Relaxed point defects in Ag2Al2Se3S (C2)

Each is one defect in a periodic cell, named by the atoms that it adds and removes. Nearby atoms may have rearranged, and its site needn't be the most stable one. Unless it was free, the lattice is the bulk crystal's, which may come from another functional.

Ag in place of one Se atom (Ag13Al12S6Se17, charge -1), relaxed in r2SCAN:
48
Lattice="-3.3348 8.9735 -5.1742 3.3348 8.9735 5.1742 5.5535 0 -10.3734" pbc="T T T"
Se 3.49 7.133 -11.731
Se 3.453 13.289 -11.454
Ag 1.467 8.71 -11.195
Ag 5.552 4.387 -10.359
Se 5.524 10.109 -10.369
Se 5.524 16.302 -10.371
Ag 3.832 11.832 -9.209
Se 1.725 10.291 -8.97
Ag 4.012 5.364 -8.486
Al 6.036 14.914 -8.476
Al 6.058 8.877 -8.382
Al 5.702 3.191 -8.151
S 4.197 13.81 -7.692
S 4.08 1.661 -7.559
S 4.181 7.785 -7.64
Al 2.211 2.833 -7.082
Al 2.306 8.914 -7.11
Al 2.298 14.884 -7.129
Se 6.852 10.486 -6.764
Se 0.448 7.464 -6.672
Se 0.567 13.287 -6.66
Ag 4.729 11.869 -6.1
Ag -1.534 9.181 -5.936
Ag 4.763 5.955 -5.824
Se 2.758 4.213 -5.184
Se 2.751 10.279 -5.182
Se 2.74 16.194 -5.18
Ag 0.747 5.931 -4.56
Ag 7.022 9.18 -4.441
Ag 0.766 11.857 -4.264
Se 5.041 7.463 -3.69
Se 4.934 13.291 -3.706
Se -1.359 10.481 -3.604
Al 3.281 2.832 -3.282
Al 3.186 8.915 -3.251
Al 3.195 14.883 -3.234
S 1.405 1.667 -2.812
S 1.308 7.787 -2.736
S 1.295 13.805 -2.673
Al -0.207 3.204 -2.199
Al -0.566 8.876 -1.983
Ag 1.496 5.378 -1.891
Al -0.545 14.905 -1.886
Se 3.767 10.295 -1.393
Ag 1.659 11.837 -1.144
Ag 4.008 8.708 0.838
Se 2.04 13.294 1.1
Se 1.995 7.123 1.367

Ag in place of one Se atom (Ag13Al12S6Se17, charge -3), loosely relaxed in r2SCAN:
48
Lattice="-3.3348 8.9735 -5.1742 3.3348 8.9735 5.1742 5.5535 0 -10.3734" pbc="T T T"
Se 3.53 7.123 -11.757
Se 3.462 13.332 -11.42
Ag 1.492 8.746 -11.333
Ag 3.975 3.353 -10.284
Ag 3.866 11.801 -9.247
Se 1.734 10.271 -9.008
Ag 4.279 5.388 -8.586
Al 6.001 8.791 -8.501
Al 6.117 14.91 -8.512
Al 6.149 3.376 -8.419
S 4.312 1.775 -7.657
S 4.139 7.761 -7.713
S 4.315 13.769 -7.708
Al 2.385 2.867 -7.174
Al 2.418 14.903 -7.249
Al 2.291 8.91 -7.123
Se 6.8 10.441 -7
Se 0.662 13.404 -6.852
Se 0.477 7.414 -6.666
Ag 4.658 11.693 -5.982
Ag -1.436 9.202 -5.938
Ag 4.745 5.977 -5.84
Se 2.787 4.213 -5.237
Se 2.598 10.245 -5.176
Se 2.783 16.185 -5.23
Ag 7.106 9.418 -4.573
Ag 0.937 6.05 -4.369
Ag -0.321 12.923 -4.431
Se 5.203 7.558 -3.784
Se 4.9 13.334 -3.706
Se -1.092 10.364 -3.61
Al 3.337 2.875 -3.323
Al 3.238 8.88 -3.302
Al 3.147 14.882 -3.245
S 1.45 1.745 -2.789
S 1.303 13.756 -2.617
S 1.554 7.629 -2.52
Al -0.114 3.363 -2.132
Al -0.385 8.734 -2.062
Al -0.514 14.897 -1.873
Se 3.92 10.316 -1.498
Ag 1.81 11.802 -1.028
Ag 0.673 4.794 -0.215
Se 0 10.063 -0.083
Se -0.004 16.331 -0.007
Ag 4.092 8.815 0.798
Se 2.214 13.386 1.063
Se 2.093 7.162 1.351

Ag in place of one Se atom (Ag13Al12S6Se17, charge +2, atomic moments summing to 0.5 μB), relaxed in r2SCAN:
48
Lattice="-3.3348 8.9735 -5.1742 3.3348 8.9735 5.1742 5.5535 0 -10.3734" pbc="T T T"
Se 3.331 7.267 -11.751
Ag 1.343 8.796 -11.051
Se 5.466 4.146 -10.351
Se 5.479 10.2 -10.42
Se 5.318 16.241 -10.28
Ag 3.658 5.938 -9.427
Al 5.614 2.196 -9.088
Ag 3.764 11.719 -9.118
Se 1.608 10.305 -8.862
Al 5.968 8.89 -8.406
Al 5.997 14.904 -8.438
S 4.116 7.764 -7.77
S 4.135 13.761 -7.838
S 4.182 1.707 -7.502
Al 2.324 14.927 -7.152
Al 2.248 2.864 -7.105
Al 2.283 8.893 -7.074
Se 6.617 10.434 -6.704
Se 0.517 13.43 -6.696
Se 0.607 7.282 -6.578
Ag -1.55 8.778 -6.312
Ag 4.505 11.964 -6.104
Ag 4.084 6.344 -5.725
Se 2.887 4.153 -5.211
Se 2.762 10.205 -5.126
Se 2.763 16.133 -5.144
Ag 1.116 12.138 -4.531
Ag 7.054 9.261 -4.353
Ag 1.159 5.95 -4.311
Se -1.105 10.239 -3.866
Se -1.048 4.519 -3.765
Se 5.025 13.233 -3.774
Se 5.087 7.553 -3.668
Al 3.223 2.905 -3.215
Al 3.343 14.819 -3.233
Al 3.226 8.953 -3.137
S 1.335 1.832 -2.625
S 1.38 7.773 -2.578
S 1.402 13.837 -2.506
Al 0.341 15.825 -2.189
Ag -0.356 12.041 -2.11
Al -0.503 2.996 -2.038
Al -0.529 8.795 -1.968
Se 3.9 10.285 -1.278
Ag 1.766 5.896 -0.954
Ag 2.041 11.961 -0.658
Ag 4.152 8.723 1.062
Se 1.918 7.16 1.403

Ag in place of one Se atom (Ag13Al12S6Se17, charge -2, atomic moments summing to 0.5 μB), relaxed in r2SCAN:
48
Lattice="-3.3348 8.9735 -5.1742 3.3348 8.9735 5.1742 5.5535 0 -10.3734" pbc="T T T"
Se 3.525 7.211 -11.789
Se 3.499 13.291 -11.434
Ag 1.479 8.736 -11.195
Se 5.515 16.327 -10.399
Ag 4.054 3.372 -10.294
Ag 3.913 11.837 -9.192
Se 1.757 10.338 -8.988
Ag 4.356 5.413 -8.61
Al 6.023 8.75 -8.545
Al 6.091 14.946 -8.5
Al 5.909 3.247 -8.259
S 4.156 7.761 -7.72
S 4.278 13.818 -7.678
S 4.213 1.711 -7.59
Al 2.362 14.938 -7.231
Al 2.313 2.88 -7.142
Al 2.307 8.932 -7.135
Se 6.861 10.379 -7.008
Se 0.498 7.433 -6.668
Ag 4.743 11.735 -6.076
Ag -1.489 9.141 -6.004
Ag 4.783 5.961 -5.849
Se 2.78 4.241 -5.24
Se 2.646 10.317 -5.221
Se 2.75 16.195 -5.212
Ag 7.032 9.421 -4.555
Ag 0.181 12.519 -4.516
Ag 0.927 6.056 -4.374
Se 5.148 7.569 -3.786
Se -1.242 10.465 -3.678
Se 4.97 13.349 -3.727
Al 3.308 2.89 -3.331
Al 3.211 8.947 -3.326
Al 3.194 14.892 -3.251
S 1.445 1.71 -2.841
S 1.472 7.745 -2.605
S 1.344 13.759 -2.614
Al -0.102 3.289 -2.119
Al -0.427 8.857 -2.082
Al -0.498 14.885 -1.889
Se 3.809 4.563 -1.705
Se 3.873 10.327 -1.477
Ag 1.82 11.864 -0.96
Ag 0.892 4.619 -0.097
Se 0.005 10.107 -0.075
Ag 4.022 8.756 0.786
Se 2.21 13.412 1.147
Se 2.058 7.039 1.284

Ag in place of one Al atom (Ag13Al11S6Se18, charge -2), loosely relaxed in r2SCAN:
48
Lattice="-3.3348 8.9735 -5.1742 3.3348 8.9735 5.1742 5.5535 0 -10.3734" pbc="T T T"
Se 3.3 7.414 -11.838
Se 3.384 13.438 -11.645
Ag 1.237 8.969 -11.138
Se 5.495 10.107 -10.395
Ag 3.652 5.936 -9.611
Ag 3.752 11.975 -9.511
Se 1.717 10.364 -8.887
Ag 5.954 2.864 -8.405
Al 6.021 8.857 -8.448
Al 6.02 14.929 -8.432
S 4.167 7.703 -7.81
S 3.926 1.579 -7.744
S 4.203 13.764 -7.725
Al 2.238 2.784 -7.1
Al 2.356 8.87 -7.137
Al 2.32 14.854 -7.115
Se 6.677 10.366 -6.719
Se 0.578 7.359 -6.636
Se 0.595 13.294 -6.601
Ag 4.682 5.979 -6.01
Ag -1.369 9.026 -5.984
Ag 4.708 11.963 -5.998
Se 2.786 4.17 -5.195
Se 2.88 10.146 -5.19
Se 2.756 16.156 -5.157
Ag 6.974 8.945 -4.451
Ag 0.936 5.921 -4.38
Ag 1.039 11.936 -4.292
Se -0.888 10.297 -3.773
Se 4.985 7.327 -3.707
Se 4.984 13.314 -3.688
Al 3.248 2.896 -3.231
Al 3.229 8.852 -3.205
Al 3.241 14.856 -3.215
S 1.382 1.776 -2.623
S 1.437 7.641 -2.582
S 1.367 13.793 -2.585
Al -0.467 2.994 -2.019
Al -0.416 8.846 -2.048
Al -0.494 14.912 -1.855
Se 3.694 10.359 -1.412
Ag 1.649 11.951 -0.877
Ag 1.865 5.885 -0.822
Se -0.071 4.303 -0.166
Se 0.063 16.284 0.019
Ag 4.233 8.958 0.811
Se 2.173 13.367 1.328
Se 2.242 7.343 1.453

Ag in place of one Al atom (Ag13Al11S6Se18, charge -1, atomic moments summing to 0.7 μB), loosely relaxed in r2SCAN:
48
Lattice="-3.3348 8.9735 -5.1742 3.3348 8.9735 5.1742 5.5535 0 -10.3734" pbc="T T T"
Se 3.293 7.415 -11.856
Se 3.334 13.457 -11.678
Ag 1.221 8.95 -11.085
Se 5.481 10.132 -10.39
Ag 3.653 5.965 -9.661
Ag 3.733 12.011 -9.53
Se 1.729 10.367 -8.877
Ag 5.965 2.873 -8.423
Al 6.013 8.86 -8.445
Al 6.019 14.904 -8.445
S 4.166 7.689 -7.807
S 3.979 1.585 -7.695
S 4.198 13.744 -7.732
Al 2.258 2.802 -7.087
Al 2.352 8.859 -7.132
Al 2.322 14.851 -7.11
Se 6.675 10.356 -6.698
Se 0.578 7.342 -6.627
Se 0.579 13.305 -6.595
Ag 4.657 6.014 -5.953
Ag -1.391 8.978 -6.015
Ag 4.717 11.971 -5.976
Se 2.805 4.175 -5.181
Se 2.878 10.155 -5.189
Se 2.753 16.143 -5.145
Ag 0.942 5.905 -4.376
Ag 7.01 8.968 -4.408
Ag 1.031 11.897 -4.308
Se -0.936 10.278 -3.81
Se 5.017 7.361 -3.69
Se 5.018 13.32 -3.685
Al 3.255 2.891 -3.22
Al 3.238 8.874 -3.2
Al 3.244 14.838 -3.208
S 1.391 1.761 -2.614
S 1.426 7.672 -2.606
S 1.357 13.762 -2.602
Al -0.461 2.956 -2.019
Al -0.421 8.862 -2.029
Al -0.498 14.908 -1.905
Se 3.715 10.374 -1.408
Ag 1.856 5.907 -0.867
Ag 1.65 11.955 -0.876
Se -0.051 4.315 -0.16
Se 0.043 16.255 0
Ag 4.234 8.958 0.806
Se 2.188 13.351 1.344
Se 2.23 7.349 1.423

Al in place of one S atom (Ag12Al13S5Se18, charge +1), relaxed in r2SCAN:
48
Lattice="-3.3348 8.9735 -5.1742 3.3348 8.9735 5.1742 5.5535 0 -10.3734" pbc="T T T"
Se 3.244 7.485 -11.939
Ag 1.317 8.825 -10.861
Se 5.414 10.09 -10.357
Ag 3.823 12.14 -9.772
Ag 3.747 6.015 -9.746
Se 1.77 10.485 -8.932
Se 1.742 4.435 -8.811
Al 6.271 2.731 -8.549
Al 5.97 8.863 -8.391
Al 5.997 14.85 -8.446
Al 4.144 1.447 -7.82
S 4.157 7.638 -7.804
S 4.159 13.701 -7.801
Al 2.339 8.858 -7.222
Al 2.324 14.856 -7.162
Al 2.036 2.742 -7.067
Se 6.566 4.424 -6.802
Se 0.476 7.469 -6.695
Se 6.539 10.489 -6.679
Ag 4.574 6.015 -5.856
Ag -1.498 9.076 -5.839
Ag 4.472 12.135 -5.827
Se 2.898 10.081 -5.252
Se 2.763 4.136 -5.23
Se 2.692 16.139 -5.179
Ag 7.01 8.823 -4.766
Ag 1.007 6.002 -4.555
Ag 1.362 12.12 -4.639
Se -0.649 10.466 -3.785
Se -1.031 4.458 -3.704
Se 5.083 7.495 -3.671
Al 3.197 2.898 -3.243
Al 3.148 8.885 -3.203
Al 3.228 14.861 -3.203
S 1.382 1.694 -2.618
S 1.384 7.604 -2.614
S 1.377 13.694 -2.631
Al -0.435 2.894 -1.995
Al -0.382 8.882 -2.027
Al -0.472 14.851 -2.037
Se 3.793 4.468 -1.537
Se 3.405 10.472 -1.447
Ag 1.752 5.998 -0.67
Ag 1.39 12.134 -0.619
Se 0.07 16.126 -0.06
Se -0.006 4.133 -0.008
Ag 4.244 9.074 0.609
Se 2.278 7.468 1.465

Al in place of one S atom (Ag12Al13S5Se18, charge +3), loosely relaxed in r2SCAN:
48
Lattice="-3.3348 8.9735 -5.1742 3.3348 8.9735 5.1742 5.5535 0 -10.3734" pbc="T T T"
Se 3.419 7.317 -11.849
Se 3.359 13.32 -11.8
Ag 1.51 8.44 -10.617
Se 5.545 10.215 -10.361
Se 5.303 4.064 -10.244
Ag 3.512 6.289 -9.453
Ag 3.749 11.983 -9.479
Al 3.574 2.414 -9.378
Se 1.723 10.384 -8.929
Al 5.929 8.846 -8.46
Al 6.006 14.836 -8.406
S 4.162 13.717 -7.714
S 4.162 7.802 -7.601
Al 2.2 2.865 -7.16
Al 2.265 8.959 -7.088
Al 2.283 14.852 -7.123
Se 6.694 10.433 -6.674
Se 0.589 7.305 -6.621
Se 0.492 13.312 -6.631
Ag -1.436 8.845 -6.269
Ag 4.658 5.932 -5.98
Ag 4.707 11.979 -5.861
Se 2.837 4.15 -5.272
Se 2.59 16.208 -5.18
Se 2.713 10.3 -5.145
Ag 6.928 8.762 -4.594
Ag 1.007 5.911 -4.356
Ag 0.639 11.895 -4.324
Se -1.213 10.112 -3.832
Se 4.976 7.352 -3.732
Se 4.982 13.455 -3.723
Al -1.931 12.262 -3.477
Al 3.253 2.893 -3.288
Al 3.212 8.912 -3.259
Al 3.106 14.937 -3.25
S 1.413 1.765 -2.621
S 1.401 7.721 -2.629
S 1.324 13.692 -2.613
Al -0.381 2.953 -2.071
Al -0.39 8.878 -1.918
Al -0.451 14.9 -1.87
Se 3.824 10.33 -1.44
Ag 2.054 6.122 -0.822
Ag 1.856 11.962 -0.839
Se 0.071 16.205 0.036
Ag 4.093 8.995 0.856
Se 2.256 13.374 1.389
Se 2.159 7.336 1.496

Al in place of one S atom (Ag12Al13S5Se18, charge +5), loosely relaxed in r2SCAN:
48
Lattice="-3.3348 8.9735 -5.1742 3.3348 8.9735 5.1742 5.5535 0 -10.3734" pbc="T T T"
Se 3.505 7.339 -11.861
Se 3.289 13.272 -11.768
Ag 1.606 8.405 -10.576
Se 5.511 16.223 -10.409
Se 4.965 3.887 -10.144
Ag 3.543 6.208 -9.502
Ag 3.778 11.973 -9.492
Se 1.765 10.377 -8.891
Al 6.653 3.107 -8.579
Al 5.924 8.711 -8.624
Al 6.079 14.937 -8.464
S 4.233 13.824 -7.776
S 4.153 7.76 -7.666
Al 2.267 8.899 -7.081
Al 2.368 14.904 -7.066
Se 6.755 10.333 -6.879
Ag 4.338 11.637 -6.689
Se 0.616 7.212 -6.596
Al 1.531 3.349 -6.539
Se 0.659 13.317 -6.529
Ag -1.475 8.704 -6.316
Ag 4.814 6.109 -5.921
Se 2.754 10.324 -5.145
Se 2.658 16.235 -5.113
Se 2.981 4.339 -5.044
Ag 6.841 8.922 -4.765
Al 6.142 11.573 -4.828
Ag 1.048 5.961 -4.211
Ag 0.642 11.932 -4.231
Se -1.179 10.129 -3.915
Se 5.099 7.473 -3.662
Se 5.039 13.323 -3.54
Al 3.338 2.92 -3.162
Al 3.302 9 -3.226
Al 3.057 14.903 -3.233
S 1.453 7.868 -2.668
S 1.484 1.808 -2.519
S 1.375 13.604 -2.489
Al -0.325 2.997 -2.052
Al -0.377 8.965 -1.958
Al -0.478 14.801 -1.894
Se 4.119 10.149 -1.267
Ag 2.314 6.23 -1.073
Ag 2.218 11.841 -0.789
Se 0.088 10.274 -0.025
Ag 4.063 8.88 1.192
Se 2.129 7.156 1.396
Se 2.297 13.397 1.393

Al in place of one S atom (Ag12Al13S5Se18, charge -1), relaxed in r2SCAN:
48
Lattice="-3.3348 8.9735 -5.1742 3.3348 8.9735 5.1742 5.5535 0 -10.3734" pbc="T T T"
Se 3.426 13.457 -11.764
Se 3.487 7.259 -11.714
Ag 1.157 8.512 -11.731
Se 5.486 10.194 -10.26
Ag 3.581 11.966 -9.497
Ag 3.814 5.796 -9.391
Se 1.56 10.296 -9.171
Al 6.215 2.934 -8.375
Al 6.062 14.906 -8.376
Al 6.034 8.92 -8.309
Al 4.157 1.682 -7.806
S 4.159 7.76 -7.797
S 4.154 13.799 -7.807
Al 2.277 8.926 -7.305
Al 2.109 2.939 -7.213
Al 2.248 14.91 -7.232
Se 0.515 7.433 -6.707
Se 0.545 13.304 -6.742
Se 6.737 10.302 -6.442
Ag 4.502 5.775 -6.213
Ag 4.71 11.977 -6.103
Ag -1.35 9.155 -5.861
Se 2.818 10.197 -5.348
Se 2.553 4.261 -5.213
Se 2.556 16.216 -5.247
Ag 1.154 12.083 -4.488
Ag 0.769 6.044 -4.369
Ag 7.113 8.626 -4.054
Se 4.829 7.261 -3.898
Se 4.903 13.454 -3.838
Se -0.788 10.465 -3.65
Al 3.185 2.897 -3.36
Al 3.182 8.906 -3.345
Al 3.166 14.962 -3.315
S 1.38 1.733 -2.609
S 1.383 7.742 -2.615
S 1.389 13.765 -2.613
Al -0.422 2.897 -1.86
Al -0.418 8.906 -1.894
Al -0.39 14.963 -1.92
Se 3.557 10.464 -1.586
Ag 1.973 6.044 -0.851
Ag 1.61 12.066 -0.743
Se 0.195 4.255 -0.002
Se 0.209 16.211 0.014
Ag 4.117 9.17 0.631
Se 2.256 7.438 1.475
Se 2.207 13.292 1.514

Al in place of one S atom (Ag12Al13S5Se18, charge -3), relaxed in r2SCAN:
48
Lattice="-3.3348 8.9735 -5.1742 3.3348 8.9735 5.1742 5.5535 0 -10.3734" pbc="T T T"
Se 3.422 13.412 -11.846
Se 3.529 7.171 -11.727
Ag 1.285 8.621 -11.572
Se 5.38 10.183 -10.317
Ag 3.517 12.027 -9.533
Ag 3.815 5.749 -9.328
Se 1.578 10.279 -9.117
Al 6.116 2.847 -8.453
Al 6.056 14.879 -8.392
Al 6.027 8.967 -8.345
Al 4.166 1.602 -7.787
S 4.166 7.768 -7.782
S 4.166 13.761 -7.781
Al 2.306 8.967 -7.217
Al 2.277 14.877 -7.171
Al 2.22 2.847 -7.111
Se 0.6 13.249 -6.661
Se 0.543 7.424 -6.643
Se 6.755 10.28 -6.446
Ag 4.518 5.748 -6.239
Ag 4.817 12.03 -6.029
Ag -1.411 9.075 -5.917
Se 2.955 10.182 -5.246
Se 2.641 16.188 -5.202
Se 2.546 4.295 -5.144
Ag 1.231 11.988 -4.398
Ag 0.752 6.038 -4.275
Ag 7.04 8.611 -3.984
Se 4.799 7.165 -3.836
Se -0.809 10.438 -3.743
Se 4.911 13.414 -3.717
Al 3.222 2.899 -3.333
Al 3.197 14.949 -3.252
Al 3.268 8.91 -3.237
S 1.39 1.76 -2.595
S 1.39 7.797 -2.594
S 1.39 13.764 -2.594
Al -0.487 8.91 -1.953
Al -0.443 2.899 -1.856
Al -0.417 14.948 -1.937
Se 3.591 10.439 -1.447
Ag 2.031 6.036 -0.915
Ag 1.552 11.989 -0.788
Se 0.235 4.296 -0.047
Se 0.136 16.19 0.013
Ag 4.188 9.075 0.728
Se 2.235 7.423 1.454
Se 2.181 13.253 1.473

Al in place of one S atom (Ag12Al13S5Se18, charge +2, atomic moments summing to 0.5 μB), loosely relaxed in r2SCAN:
48
Lattice="-3.3348 8.9735 -5.1742 3.3348 8.9735 5.1742 5.5535 0 -10.3734" pbc="T T T"
Se 3.366 13.414 -11.944
Se 3.292 7.221 -11.717
Ag 1.34 8.624 -10.8
Se 5.53 10.196 -10.391
Se 5.292 3.918 -10.166
Ag 3.713 12.011 -9.695
Ag 3.637 6.003 -9.36
Se 1.689 10.424 -8.983
Al 4.671 1.973 -8.635
Al 5.966 8.893 -8.43
Al 5.977 14.797 -8.375
S 4.086 13.679 -7.826
S 4.143 7.799 -7.7
Al 2.37 2.797 -7.279
Al 2.259 8.951 -7.174
Al 2.271 14.883 -7.2
Se 0.551 7.371 -6.66
Se 6.567 10.426 -6.665
Ag 4.609 5.943 -6.016
Ag -1.37 8.988 -5.986
Ag 4.43 11.919 -6.014
Se 2.787 4.139 -5.33
Se 2.549 10.247 -5.169
Se 2.607 16.102 -5.175
Ag 6.918 8.859 -4.591
Ag 0.902 12.239 -4.489
Ag 1.014 5.954 -4.441
Se 4.925 7.406 -3.775
Se 4.985 13.316 -3.801
Al -1.5 12.6 -3.731
Se -1.803 10.175 -3.557
Al 3.17 2.882 -3.345
Al 3.108 8.908 -3.25
Al 3.233 14.846 -3.231
S 1.383 1.716 -2.582
S 1.262 7.735 -2.619
S 1.421 13.717 -2.46
Al -0.459 2.87 -1.998
Al -0.583 8.818 -1.872
Al -0.403 14.952 -1.843
Se 3.727 4.454 -1.619
Se 3.881 10.343 -1.514
Ag 1.867 6.085 -0.709
Ag 1.913 11.905 -0.719
Se 0.074 16.217 0.097
Ag 4.185 9.024 0.76
Se 2.231 7.401 1.505
Se 2.286 13.381 1.475

Al in place of one S atom (Ag12Al13S5Se18, charge +4, atomic moments summing to 0.5 μB), loosely relaxed in r2SCAN:
48
Lattice="-3.3348 8.9735 -5.1742 3.3348 8.9735 5.1742 5.5535 0 -10.3734" pbc="T T T"
Se 3.504 7.293 -11.819
Se 3.386 13.228 -11.724
Ag 1.56 8.405 -10.653
Se 5.183 4.037 -10.195
Ag 3.496 6.207 -9.409
Ag 3.807 11.892 -9.328
Se 1.699 10.378 -8.966
Al 5.951 8.817 -8.537
Al 6.049 14.898 -8.429
S 4.151 7.833 -7.659
S 4.2 13.79 -7.738
Al 2.245 8.961 -7.12
Al 2.299 14.885 -7.15
Se 6.724 10.396 -6.763
Al 1.52 3.298 -6.721
Se 0.611 7.253 -6.651
Se 0.578 13.301 -6.594
Ag -1.448 8.779 -6.331
Ag 4.544 11.842 -6.189
Ag 4.8 5.976 -6.114
Se 2.884 4.327 -5.159
Se 2.671 10.317 -5.162
Se 2.61 16.232 -5.194
Ag 6.944 8.863 -4.555
Al 6.645 11.436 -4.408
Ag 0.972 5.98 -4.264
Ag 0.595 11.915 -4.27
Se -1.227 10.103 -3.873
Se 5.001 7.366 -3.786
Se 4.987 13.299 -3.706
Al -2.055 12.195 -3.429
Al 3.273 2.922 -3.255
Al 3.248 8.932 -3.308
Al 3.075 14.945 -3.289
S 1.434 1.804 -2.586
S 1.423 7.807 -2.641
S 1.374 13.643 -2.558
Al -0.375 2.982 -2.064
Al -0.39 8.934 -1.93
Al -0.459 14.834 -1.851
Se 4.052 10.128 -1.356
Ag 2.228 6.2 -0.964
Ag 2.189 11.869 -0.862
Se 0.098 10.278 -0.022
Se 0.034 16.225 0.007
Ag 4.056 8.88 1.114
Se 2.261 13.379 1.37
Se 2.108 7.202 1.466

Al in place of one S atom (Ag12Al13S5Se18, charge -2, atomic moments summing to 0.4 μB), relaxed in r2SCAN:
48
Lattice="-3.3348 8.9735 -5.1742 3.3348 8.9735 5.1742 5.5535 0 -10.3734" pbc="T T T"
Se 3.421 13.425 -11.823
Se 3.521 7.195 -11.718
Ag 1.253 8.577 -11.598
Se 5.415 10.19 -10.291
Ag 3.529 12.013 -9.525
Ag 3.819 5.759 -9.342
Se 1.586 10.284 -9.071
Al 6.141 2.875 -8.432
Al 6.054 14.89 -8.386
Al 6.031 8.933 -8.348
Al 4.166 1.619 -7.785
S 4.166 7.759 -7.781
S 4.167 13.764 -7.781
Al 2.303 8.933 -7.214
Al 2.279 14.889 -7.177
Al 2.193 2.875 -7.132
Se 0.597 13.265 -6.658
Se 0.54 7.417 -6.641
Se 6.748 10.285 -6.492
Ag 4.516 5.757 -6.225
Ag 4.805 12.014 -6.037
Ag -1.391 9.095 -5.894
Se 2.918 10.19 -5.271
Se 2.622 16.199 -5.203
Se 2.569 4.273 -5.149
Ag 1.2 11.997 -4.393
Ag 0.774 6.02 -4.283
Ag 7.075 8.57 -3.957
Se 4.808 7.191 -3.845
Se -0.813 10.435 -3.698
Se 4.913 13.427 -3.741
Al 3.216 2.899 -3.31
Al 3.237 8.9 -3.269
Al 3.191 14.955 -3.261
S 1.389 1.745 -2.595
S 1.389 7.773 -2.594
S 1.39 13.771 -2.594
Al -0.437 2.901 -1.879
Al -0.458 8.901 -1.92
Al -0.412 14.955 -1.927
Se 3.593 10.436 -1.492
Ag 2.01 6.019 -0.907
Ag 1.579 11.997 -0.794
Se 0.213 4.275 -0.041
Se 0.156 16.2 0.014
Ag 4.169 9.096 0.704
Se 2.24 7.417 1.451
Se 2.183 13.268 1.469

Al in place of one Se atom (Ag12Al13S6Se17, charge +1), relaxed in r2SCAN:
48
Lattice="-3.3348 8.9735 -5.1742 3.3348 8.9735 5.1742 5.5535 0 -10.3734" pbc="T T T"
Se 3.459 7.211 -11.8
Se 3.455 13.32 -11.5
Ag 1.429 8.826 -11.2
Ag 3.621 6.026 -9.455
Ag 3.766 11.836 -9.244
Se 1.673 10.309 -8.934
Al 5.995 14.855 -8.499
Al 6.009 8.902 -8.408
Al 5.984 3.056 -8.145
S 4.182 1.743 -7.665
S 4.18 7.756 -7.692
S 4.177 13.771 -7.685
Al 2.314 2.879 -7.093
Al 2.287 8.891 -7.11
Al 2.285 14.879 -7.116
Se 6.792 10.386 -6.687
Se 0.52 7.363 -6.631
Se 0.497 13.297 -6.606
Ag 4.693 11.839 -6.105
Ag 4.715 5.921 -5.999
Ag -1.461 9.042 -6.042
Se 2.776 4.244 -5.188
Se 2.776 10.229 -5.188
Se 2.776 16.212 -5.187
Ag 0.838 5.92 -4.377
Ag 7.011 9.043 -4.335
Ag 0.857 11.839 -4.274
Se 5.054 13.298 -3.772
Se 5.031 7.363 -3.746
Se -1.241 10.386 -3.69
Al 3.236 2.878 -3.284
Al 3.264 8.891 -3.265
Al 3.265 14.878 -3.259
S 1.368 1.742 -2.711
S 1.37 7.758 -2.685
S 1.373 13.77 -2.691
Al -0.434 3.056 -2.231
Al -0.459 8.902 -1.968
Al -0.445 14.855 -1.878
Se 3.878 10.31 -1.442
Ag 1.786 11.837 -1.132
Ag 1.93 6.024 -0.925
Al -0.001 4.35 -0.001
Se -0.001 10.164 -0.001
Se -0.002 16.274 -0.001
Ag 4.122 8.825 0.824
Se 2.097 13.321 1.124
Se 2.091 7.21 1.422

Al in place of one Se atom (Ag12Al13S6Se17, charge +3), loosely relaxed in r2SCAN:
48
Lattice="-3.3348 8.9735 -5.1742 3.3348 8.9735 5.1742 5.5535 0 -10.3734" pbc="T T T"
Se 3.407 7.311 -11.816
Ag 1.391 8.766 -11.067
Se 5.5 10.253 -10.411
Se 5.401 16.239 -10.253
Ag 3.704 12.07 -9.649
Ag 3.656 5.981 -9.487
Al 5.843 2.423 -9.01
Se 1.726 10.357 -8.931
Al 5.999 8.949 -8.445
Al 6.119 14.82 -8.416
S 4.198 7.745 -7.789
S 4.239 13.706 -7.806
S 4.263 1.868 -7.484
Al 2.155 2.917 -7.123
Al 2.364 8.91 -7.093
Al 2.401 14.88 -7.149
Se 6.689 10.425 -6.691
Se 0.622 13.343 -6.673
Se 0.604 7.35 -6.649
Al 5.202 3.682 -6.077
Ag -1.559 8.739 -6.098
Ag 4.557 11.899 -6.101
Ag 5.008 6.235 -5.949
Se 2.888 4.205 -5.194
Se 2.773 16.151 -5.16
Se 2.754 10.227 -5.147
Ag 7.035 9.293 -4.364
Ag 0.941 12.078 -4.356
Ag 0.927 6.096 -4.332
Se -1.002 10.316 -3.828
Se 5.037 13.275 -3.797
Se 5.16 7.516 -3.67
Al 3.255 2.833 -3.176
Al 3.266 8.932 -3.209
Al 3.326 14.838 -3.248
S 1.398 1.706 -2.6
S 1.445 7.768 -2.546
S 1.428 13.778 -2.543
Al -0.425 2.946 -2.076
Al -0.44 8.876 -1.964
Al 0.047 15.436 -2.048
Se 3.895 10.286 -1.334
Ag 1.919 5.871 -0.99
Ag 1.841 11.88 -0.918
Se -0.036 4.214 -0.066
Ag 4.202 8.766 0.98
Se 2.326 13.36 1.297
Se 2.065 7.249 1.37
